Relaxed structures from a DFT study of Os on Ru's site at the prismatic ⟨a⟩ edge dislocation in Ru (P63/mmc)

They can include metastable forms and reference structures, such as a clean host or a free molecule. Learned potentials proposed many of the starting structures, and made any amorphous part.

The defect in the dipole's cell (OsRu647), relaxed in PBEsol with the first 422 atoms held:
648
Lattice="36.5623 0 0 1.2785 27.9945 0 0 0 8.4954" pbc="T T T"
Ru 16.396 1.511 0.001
Ru 13.59 1.647 0.001
Ru 35.95 1.571 0.001
Ru 2.203 1.706 0.001
Ru 5.069 1.844 0.001
Ru 10.767 1.772 0.001
Ru 7.897 1.909 0.001
Ru 17.89 3.741 0.001
Ru 34.426 3.784 0.001
Ru 0.657 3.914 0.001
Ru 15.121 3.865 0.001
Ru 12.313 3.998 0.001
Ru 3.474 4.056 0.001
Ru 9.509 4.143 0.001
Ru 6.395 4.243 0.001
Ru 22.066 5.915 0.001
Ru 30.207 5.932 0.001
Ru 19.352 6 0.001
Ru 32.933 6.026 0.001
Ru 16.627 6.112 0.001
Ru 35.669 6.143 0.001
Ru 13.882 6.231 0.001
Ru 1.887 6.271 0.001
Ru 4.671 6.44 0
Ru 8.126 6.424 0.002
Ru 11.076 6.373 0.001
Ru 23.445 8.224 0.001
Ru 26.122 8.202 0.002
Ru 28.802 8.229 0.001
Ru 20.774 8.295 0.001
Ru 31.477 8.304 0.001
Ru 18.115 8.397 0.001
Ru 34.137 8.417 0.001
Ru 15.479 8.521 0.001
Ru 36.764 8.554 0.001
Ru 2.775 8.739 0.001
Ru 12.884 8.674 0.001
Ru 5.314 8.927 0
Ru 10.343 8.872 0.001
Ru 7.816 8.973 0
Ru 24.787 10.545 0.002
Ru 27.44 10.544 0.001
Ru 22.142 10.601 0.001
Ru 30.089 10.6 0.002
Ru 19.509 10.702 0.001
Ru 32.725 10.705 0.001
Ru 16.89 10.828 0.001
Ru 35.343 10.842 0.001
Ru 1.378 11.002 0.001
Ru 14.286 10.968 0.001
Ru 11.699 11.111 0
Ru 3.963 11.15 0
Ru 9.12 11.232 0
Ru 6.54 11.268 0
Ru 23.478 12.915 0.002
Ru 26.106 12.871 0.002
Ru 28.738 12.902 0.002
Ru 20.863 13.015 0.002
Ru 31.356 13.002 0.001
Ru 18.256 13.143 0.001
Ru 33.964 13.14 0.001
Ru 15.657 13.281 0.001
Ru 36.562 13.297 0.001
Ru 2.6 13.446 0.001
Ru 13.059 13.422 0.001
Ru 10.453 13.534 0
Ru 5.211 13.555 0
Ru 7.834 13.588 0
Ru 19.609 15.453 0.001
Ru 17.01 15.596 0.001
Ru 35.2 15.591 0.001
Ru 1.245 15.732 0.001
Ru 14.404 15.726 0.001
Ru 3.868 15.844 0.001
Ru 11.784 15.834 0.001
Ru 6.508 15.903 0
Ru 9.151 15.898 0
Ru 18.384 17.911 0.001
Ru 15.769 18.034 0.001
Ru 2.503 18.141 0.001
Ru 13.133 18.141 0.001
Ru 5.159 18.216 0.001
Ru 7.822 18.243 0
Ru 10.483 18.217 0.001
Ru 17.189 20.329 0.001
Ru 14.523 20.439 0.001
Ru 3.776 20.514 0.001
Ru 11.845 20.524 0.001
Ru 6.469 20.566 0.001
Ru 9.158 20.57 0.001
Ru 15.982 22.708 0.001
Ru 2.343 22.786 0.001
Ru 13.249 22.813 0.001
Ru 5.077 22.868 0.001
Ru 7.804 22.904 0.001
Ru 10.526 22.884 0.001
Ru 3.651 25.136 0.001
Ru 14.694 25.067 0.001
Ru 6.417 25.216 0.001
Ru 9.171 25.229 0.001
Ru 11.925 25.176 0.001
Ru 16.175 27.292 0.001
Ru 2.173 27.36 0.001
Ru 13.38 27.418 0.001
Ru 4.981 27.483 0.001
Ru 10.567 27.534 0.001
Ru 7.786 27.562 0.001
Ru 14.957 0.839 2.125
Ru 0.827 0.902 2.125
Ru 3.659 1.037 2.125
Ru 12.157 0.965 2.125
Ru 6.496 1.134 2.125
Ru 9.307 1.102 2.125
Ru 16.472 3.05 2.125
Ru 35.86 3.106 2.125
Ru 2.108 3.243 2.125
Ru 13.678 3.187 2.125
Ru 10.872 3.315 2.124
Ru 4.968 3.399 2.125
Ru 7.934 3.515 2.124
Ru 20.689 5.183 2.125
Ru 31.595 5.213 2.125
Ru 17.957 5.288 2.125
Ru 34.339 5.323 2.125
Ru 0.541 5.446 2.125
Ru 15.217 5.404 2.125
Ru 12.43 5.527 2.125
Ru 3.346 5.568 2.125
Ru 6.318 5.638 2.125
Ru 9.603 5.611 2.124
Ru 24.779 7.427 2.125
Ru 27.469 7.432 2.125
Ru 22.092 7.472 2.125
Ru 30.161 7.484 2.125
Ru 19.414 7.556 2.125
Ru 32.845 7.577 2.125
Ru 16.748 7.666 2.125
Ru 35.508 7.695 2.125
Ru 1.57 7.84 2.125
Ru 14.112 7.795 2.125
Ru 4.108 8.04 2.125
Ru 6.596 8.019 2.122
Ru 11.534 7.96 2.124
Ru 9.025 8.075 2.125
Ru 23.453 9.779 2.125
Ru 26.115 9.755 2.125
Ru 28.778 9.782 2.125
Ru 20.803 9.855 2.125
Ru 31.433 9.858 2.125
Ru 18.169 9.961 2.125
Ru 34.069 9.974 2.125
Ru 15.552 10.085 2.125
Ru 36.681 10.11 2.125
Ru 12.957 10.219 2.124
Ru 2.706 10.267 2.124
Ru 5.28 10.43 2.124
Ru 10.38 10.374 2.124
Ru 7.823 10.495 2.124
Ru 24.786 12.099 2.125
Ru 27.429 12.095 2.126
Ru 22.152 12.162 2.125
Ru 30.068 12.155 2.125
Ru 19.533 12.269 2.125
Ru 32.691 12.267 2.125
Ru 16.926 12.399 2.125
Ru 35.298 12.409 2.125
Ru 14.328 12.541 2.125
Ru 1.331 12.571 2.125
Ru 3.927 12.704 2.124
Ru 11.735 12.678 2.124
Ru 6.529 12.803 2.124
Ru 9.135 12.777 2.124
Ru 20.877 14.573 2.125
Ru 18.28 14.714 2.125
Ru 33.936 14.703 2.125
Ru 15.679 14.852 2.125
Ru 36.534 14.86 2.125
Ru 2.579 14.997 2.124
Ru 13.073 14.981 2.124
Ru 5.198 15.096 2.124
Ru 7.83 15.126 2.124
Ru 10.457 15.081 2.124
Ru 17.046 17.167 2.125
Ru 1.212 17.295 2.125
Ru 14.427 17.294 2.125
Ru 3.847 17.399 2.124
Ru 11.796 17.395 2.124
Ru 6.497 17.454 2.124
Ru 9.149 17.451 2.124
Ru 15.822 19.598 2.125
Ru 2.46 19.695 2.125
Ru 13.163 19.7 2.124
Ru 5.136 19.769 2.124
Ru 7.815 19.795 2.124
Ru 10.493 19.772 2.124
Ru 14.585 21.995 2.125
Ru 3.73 22.066 2.125
Ru 6.45 22.121 2.124
Ru 9.16 22.127 2.124
Ru 11.872 22.081 2.124
Ru 2.289 24.333 2.125
Ru 16.049 24.255 2.125
Ru 5.052 24.422 2.124
Ru 10.537 24.442 2.125
Ru 13.284 24.367 2.125
Ru 7.796 24.463 2.124
Ru 14.748 26.611 2.125
Ru 3.606 26.682 2.125
Ru 11.949 26.733 2.125
Ru 6.4 26.777 2.125
Ru 9.174 26.795 2.124
Ru 16.396 1.511 4.249
Ru 13.59 1.647 4.249
Ru 35.95 1.571 4.249
Ru 2.203 1.706 4.249
Ru 5.069 1.844 4.248
Ru 10.767 1.772 4.249
Ru 7.897 1.909 4.248
Ru 17.89 3.741 4.249
Ru 34.426 3.784 4.249
Ru 0.657 3.914 4.249
Ru 15.121 3.864 4.249
Ru 12.313 3.998 4.249
Ru 3.474 4.056 4.248
Ru 9.509 4.143 4.249
Ru 6.395 4.243 4.249
Ru 22.066 5.915 4.249
Ru 30.207 5.932 4.249
Ru 19.352 6 4.249
Ru 32.933 6.026 4.249
Ru 16.627 6.112 4.249
Ru 35.669 6.143 4.249
Ru 13.882 6.231 4.248
Ru 1.887 6.271 4.248
Ru 4.671 6.439 4.248
Ru 8.126 6.424 4.25
Ru 11.076 6.373 4.249
Ru 23.445 8.224 4.249
Ru 26.122 8.202 4.249
Ru 28.802 8.229 4.249
Ru 20.774 8.295 4.249
Ru 31.477 8.304 4.249
Ru 18.115 8.397 4.249
Ru 34.137 8.417 4.249
Ru 15.479 8.521 4.249
Ru 36.764 8.554 4.249
Ru 2.775 8.739 4.248
Ru 12.884 8.674 4.248
Ru 5.314 8.927 4.248
Ru 10.343 8.872 4.249
Ru 7.816 8.973 4.247
Ru 24.787 10.545 4.249
Ru 27.44 10.544 4.249
Ru 22.142 10.601 4.249
Ru 30.089 10.6 4.249
Ru 19.509 10.702 4.249
Ru 32.725 10.705 4.249
Ru 16.89 10.828 4.249
Ru 35.343 10.842 4.249
Ru 1.378 11.002 4.248
Ru 14.286 10.968 4.249
Ru 11.699 11.111 4.248
Ru 3.963 11.15 4.248
Ru 9.12 11.232 4.248
Ru 6.54 11.268 4.248
Ru 23.478 12.915 4.249
Ru 26.106 12.871 4.249
Ru 28.738 12.902 4.249
Ru 20.863 13.015 4.249
Ru 31.356 13.002 4.249
Ru 18.256 13.143 4.249
Ru 33.964 13.14 4.249
Ru 15.657 13.281 4.249
Ru 36.562 13.297 4.249
Ru 2.6 13.446 4.248
Ru 13.059 13.422 4.248
Ru 10.453 13.534 4.248
Ru 5.211 13.555 4.248
Ru 7.834 13.588 4.248
Ru 19.609 15.453 4.249
Ru 17.01 15.596 4.249
Ru 35.2 15.591 4.249
Ru 1.245 15.732 4.248
Ru 14.404 15.726 4.248
Ru 3.868 15.844 4.248
Ru 11.784 15.834 4.248
Ru 6.508 15.903 4.248
Ru 9.151 15.898 4.248
Ru 18.384 17.911 4.249
Ru 15.769 18.034 4.249
Ru 2.503 18.141 4.248
Ru 13.133 18.141 4.248
Ru 5.159 18.216 4.248
Ru 7.822 18.243 4.248
Ru 10.483 18.217 4.248
Ru 17.189 20.329 4.249
Ru 14.523 20.439 4.248
Ru 3.776 20.514 4.248
Ru 11.845 20.524 4.248
Ru 6.469 20.566 4.248
Ru 9.158 20.57 4.248
Ru 15.982 22.708 4.249
Ru 2.343 22.786 4.249
Ru 13.249 22.813 4.248
Ru 5.077 22.868 4.248
Ru 7.804 22.904 4.248
Ru 10.526 22.884 4.248
Ru 3.651 25.136 4.249
Ru 14.694 25.067 4.249
Ru 6.417 25.216 4.248
Ru 9.171 25.229 4.248
Ru 11.925 25.176 4.248
Ru 16.175 27.292 4.249
Ru 2.173 27.36 4.249
Ru 13.38 27.418 4.249
Ru 4.981 27.483 4.249
Ru 10.567 27.534 4.248
Ru 7.786 27.562 4.248
Ru 14.957 0.839 6.372
Ru 0.827 0.902 6.372
Ru 3.659 1.037 6.372
Ru 12.157 0.965 6.373
Ru 6.496 1.134 6.372
Ru 9.307 1.102 6.372
Ru 16.472 3.05 6.373
Ru 35.86 3.106 6.372
Ru 2.108 3.243 6.372
Ru 13.678 3.187 6.373
Ru 10.872 3.315 6.372
Ru 4.968 3.399 6.372
Ru 7.934 3.515 6.372
Ru 20.689 5.183 6.373
Ru 31.595 5.213 6.373
Ru 17.957 5.288 6.373
Ru 34.339 5.323 6.372
Ru 0.541 5.446 6.372
Ru 15.217 5.404 6.373
Ru 12.43 5.527 6.373
Ru 3.346 5.568 6.373
Ru 6.318 5.638 6.373
Ru 9.602 5.611 6.372
Ru 24.779 7.427 6.373
Ru 27.469 7.432 6.373
Ru 22.092 7.472 6.373
Ru 30.161 7.484 6.373
Ru 19.414 7.556 6.373
Ru 32.845 7.577 6.372
Ru 16.748 7.666 6.373
Ru 35.508 7.695 6.373
Ru 1.57 7.84 6.373
Ru 14.112 7.795 6.372
Ru 4.108 8.04 6.372
Ru 6.596 8.019 6.37
Ru 11.534 7.96 6.372
Ru 9.025 8.075 6.372
Ru 23.453 9.779 6.373
Ru 26.115 9.755 6.373
Ru 28.778 9.782 6.373
Ru 20.803 9.855 6.373
Ru 31.433 9.858 6.373
Ru 18.169 9.961 6.373
Ru 34.069 9.974 6.373
Ru 15.552 10.085 6.372
Ru 36.681 10.11 6.372
Ru 12.957 10.219 6.372
Ru 2.706 10.267 6.372
Ru 5.28 10.43 6.371
Ru 10.38 10.374 6.372
Ru 7.823 10.495 6.371
Ru 24.786 12.099 6.373
Ru 27.429 12.095 6.373
Ru 22.152 12.162 6.373
Ru 30.068 12.155 6.373
Ru 19.533 12.269 6.373
Ru 32.691 12.267 6.373
Ru 16.926 12.399 6.372
Ru 35.298 12.409 6.372
Ru 14.328 12.541 6.372
Ru 1.331 12.571 6.372
Ru 3.927 12.704 6.372
Ru 11.735 12.678 6.372
Ru 6.529 12.803 6.371
Ru 9.135 12.777 6.371
Ru 20.877 14.573 6.373
Ru 18.28 14.714 6.372
Ru 33.936 14.703 6.373
Ru 15.679 14.852 6.372
Ru 36.534 14.86 6.372
Ru 2.579 14.997 6.372
Ru 13.073 14.981 6.372
Ru 5.198 15.096 6.371
Ru 7.83 15.126 6.372
Ru 10.457 15.081 6.371
Ru 17.046 17.167 6.372
Ru 1.212 17.295 6.372
Ru 14.427 17.294 6.372
Ru 3.847 17.399 6.372
Ru 11.796 17.395 6.372
Ru 6.497 17.454 6.372
Ru 9.149 17.451 6.372
Ru 15.822 19.598 6.372
Ru 2.46 19.695 6.372
Ru 13.163 19.7 6.372
Ru 5.136 19.769 6.372
Ru 7.815 19.795 6.372
Ru 10.493 19.772 6.372
Ru 14.585 21.995 6.372
Ru 3.73 22.066 6.372
Ru 6.45 22.121 6.372
Ru 9.16 22.127 6.372
Ru 11.872 22.081 6.372
Ru 2.289 24.333 6.372
Ru 16.049 24.255 6.372
Ru 5.052 24.422 6.372
Ru 10.537 24.442 6.372
Ru 13.284 24.367 6.372
Ru 7.796 24.463 6.372
Ru 14.748 26.611 6.372
Ru 3.606 26.682 6.372
Ru 11.949 26.733 6.372
Ru 6.4 26.777 6.372
Ru 9.174 26.795 6.372
Ru 24.765 1.203 0.002
Ru 27.541 1.222 0.002
Ru 21.99 1.262 0.001
Ru 30.334 1.317 0.001
Ru 19.191 1.385 0.001
Ru 33.139 1.44 0.001
Ru 26.142 3.535 0.002
Ru 20.654 3.629 0.001
Ru 23.401 3.554 0.001
Ru 28.888 3.577 0.001
Ru 31.65 3.666 0.001
Ru 24.777 5.87 0.001
Ru 27.488 5.877 0.001
Ru 24.801 15.218 0.002
Ru 27.407 15.195 0.002
Ru 22.201 15.317 0.001
Ru 30.01 15.294 0.001
Ru 32.605 15.429 0.001
Ru 26.112 17.5 0.002
Ru 23.556 17.62 0.001
Ru 28.656 17.569 0.002
Ru 31.23 17.733 0.001
Ru 20.979 17.775 0.001
Ru 33.817 17.889 0.001
Ru 36.43 18.025 0.001
Ru 24.908 19.926 -0.001
Ru 22.399 20.033 0.001
Ru 27.336 19.969 0.009
Ru 29.827 19.961 0.001
Ru 19.824 20.199 0.001
Ru 32.366 20.159 0.002
Ru 34.991 20.304 0.001
Ru 1.092 20.422 0.001
Ru 30.597 22.431 -0.001
Ru 21.511 22.468 0.001
Ru 18.722 22.591 0.001
Ru 33.399 22.553 0.002
Ru 36.162 22.676 0.001
Ru 26.018 24.48 0.008
Ru 28.968 24.602 0.003
Ru 23.068 24.68 0.002
Ru 20.262 24.808 0.001
Ru 31.832 24.756 0.003
Ru 17.467 24.944 0.001
Ru 34.642 24.894 0.001
Ru 37.431 25.021 0.001
Ru 24.635 26.892 0.002
Ru 21.784 27.029 0.001
Ru 30.281 26.962 0.002
Ru 33.112 27.097 0.001
Ru 18.982 27.156 0.001
Ru 35.923 27.229 0.001
Ru 26.152 0.437 2.126
Ru 23.372 0.463 2.126
Ru 28.961 0.518 2.125
Ru 20.56 0.578 2.125
Ru 31.766 0.639 2.125
Ru 17.764 0.703 2.125
Ru 34.579 0.771 2.125
Ru 22.015 2.82 2.125
Ru 24.768 2.769 2.125
Ru 27.523 2.784 2.125
Ru 19.245 2.928 2.125
Ru 30.288 2.863 2.125
Ru 33.071 2.978 2.125
Ru 23.413 5.113 2.125
Ru 26.134 5.094 2.125
Ru 28.861 5.131 2.125
Ru 26.102 14.409 2.126
Ru 28.726 14.443 2.126
Ru 23.483 14.461 2.125
Ru 31.336 14.553 2.125
Ru 27.395 16.73 2.126
Ru 24.815 16.763 2.125
Ru 29.972 16.849 2.126
Ru 22.237 16.883 2.125
Ru 19.649 17.027 2.125
Ru 32.558 16.997 2.125
Ru 35.156 17.157 2.125
Ru 26.115 19.022 2.125
Ru 23.591 19.121 2.125
Ru 28.622 19.07 2.126
Ru 21.051 19.319 2.125
Ru 31.161 19.259 2.125
Ru 33.734 19.445 2.125
Ru 18.457 19.473 2.125
Ru 36.362 19.582 2.125
Ru 22.867 21.62 2.124
Ru 25.835 21.582 2.131
Ru 29.269 21.561 2.126
Ru 32.051 21.73 2.125
Ru 20.058 21.764 2.125
Ru 17.311 21.883 2.125
Ru 34.832 21.855 2.125
Ru 1.006 21.973 2.125
Ru 24.434 23.849 2.124
Os 27.556 23.75 2.125
Ru 30.455 23.942 2.125
Ru 21.628 23.996 2.124
Ru 18.819 24.13 2.125
Ru 33.286 24.086 2.125
Ru 36.074 24.215 2.125
Ru 26.054 26.086 2.126
Ru 23.173 26.222 2.125
Ru 28.862 26.157 2.125
Ru 20.351 26.347 2.125
Ru 31.737 26.293 2.125
Ru 34.552 26.429 2.125
Ru 17.544 26.484 2.125
Ru 37.363 26.559 2.125
Ru 24.765 1.204 4.249
Ru 27.541 1.222 4.249
Ru 21.99 1.262 4.249
Ru 30.335 1.317 4.249
Ru 19.191 1.385 4.249
Ru 33.139 1.44 4.249
Ru 26.142 3.535 4.249
Ru 20.654 3.629 4.249
Ru 23.401 3.554 4.249
Ru 28.888 3.577 4.249
Ru 31.65 3.666 4.249
Ru 24.777 5.87 4.249
Ru 27.488 5.877 4.249
Ru 24.801 15.218 4.25
Ru 27.407 15.195 4.249
Ru 22.201 15.317 4.249
Ru 30.01 15.294 4.249
Ru 32.605 15.429 4.249
Ru 26.112 17.5 4.25
Ru 23.556 17.62 4.249
Ru 28.656 17.57 4.25
Ru 31.23 17.733 4.249
Ru 20.979 17.775 4.249
Ru 33.817 17.889 4.249
Ru 36.429 18.025 4.249
Ru 22.4 20.033 4.249
Ru 27.335 19.968 4.245
Ru 29.826 19.961 4.249
Ru 19.824 20.199 4.249
Ru 32.366 20.16 4.248
Ru 34.991 20.304 4.249
Ru 1.092 20.422 4.249
Ru 21.51 22.468 4.249
Ru 18.722 22.591 4.249
Ru 33.399 22.553 4.248
Ru 36.162 22.676 4.249
Ru 26.017 24.479 4.244
Ru 28.969 24.603 4.247
Ru 23.067 24.681 4.248
Ru 20.262 24.808 4.248
Ru 31.832 24.756 4.248
Ru 17.468 24.945 4.248
Ru 34.643 24.894 4.249
Ru 37.431 25.021 4.249
Ru 24.635 26.892 4.248
Ru 21.783 27.03 4.249
Ru 30.281 26.962 4.248
Ru 33.112 27.097 4.249
Ru 18.982 27.156 4.249
Ru 35.923 27.229 4.249
Ru 24.908 19.924 4.25
Ru 24.338 22.387 4.251
Ru 27.633 22.35 4.255
Ru 30.597 22.431 4.25
Ru 27.443 26.868 4.252
Ru 26.153 0.438 6.373
Ru 23.372 0.462 6.373
Ru 28.96 0.516 6.373
Ru 20.56 0.577 6.373
Ru 31.766 0.639 6.373
Ru 17.764 0.703 6.373
Ru 34.579 0.771 6.373
Ru 22.015 2.82 6.373
Ru 24.768 2.769 6.373
Ru 27.523 2.783 6.373
Ru 19.246 2.928 6.373
Ru 30.288 2.863 6.373
Ru 33.07 2.978 6.373
Ru 23.413 5.113 6.373
Ru 26.135 5.093 6.373
Ru 28.861 5.131 6.373
Ru 26.102 14.409 6.373
Ru 28.726 14.443 6.373
Ru 23.483 14.461 6.373
Ru 31.336 14.553 6.373
Ru 27.395 16.73 6.373
Ru 24.815 16.763 6.373
Ru 29.972 16.85 6.373
Ru 22.237 16.883 6.373
Ru 19.65 17.027 6.373
Ru 32.558 16.997 6.373
Ru 35.156 17.157 6.373
Ru 26.119 19.022 6.374
Ru 23.591 19.122 6.373
Ru 28.621 19.073 6.374
Ru 21.051 19.319 6.373
Ru 31.16 19.262 6.373
Ru 33.734 19.446 6.373
Ru 18.457 19.473 6.373
Ru 36.362 19.582 6.373
Ru 22.866 21.622 6.372
Ru 25.812 21.572 6.366
Ru 29.282 21.557 6.373
Ru 32.054 21.729 6.373
Ru 20.056 21.764 6.373
Ru 17.311 21.883 6.373
Ru 34.832 21.856 6.373
Ru 1.006 21.972 6.373
Ru 27.55 23.751 6.373
Ru 24.433 23.853 6.373
Ru 30.466 23.945 6.373
Ru 21.627 23.996 6.372
Ru 18.819 24.13 6.372
Ru 33.284 24.086 6.373
Ru 36.075 24.215 6.373
Ru 26.047 26.087 6.373
Ru 23.174 26.222 6.373
Ru 28.869 26.157 6.373
Ru 20.351 26.347 6.372
Ru 31.737 26.293 6.373
Ru 34.552 26.429 6.373
Ru 17.544 26.484 6.372
Ru 37.363 26.559 6.373
Ru 27.631 22.348 8.491
Ru 24.341 22.386 8.495
Ru 27.443 26.869 8.494
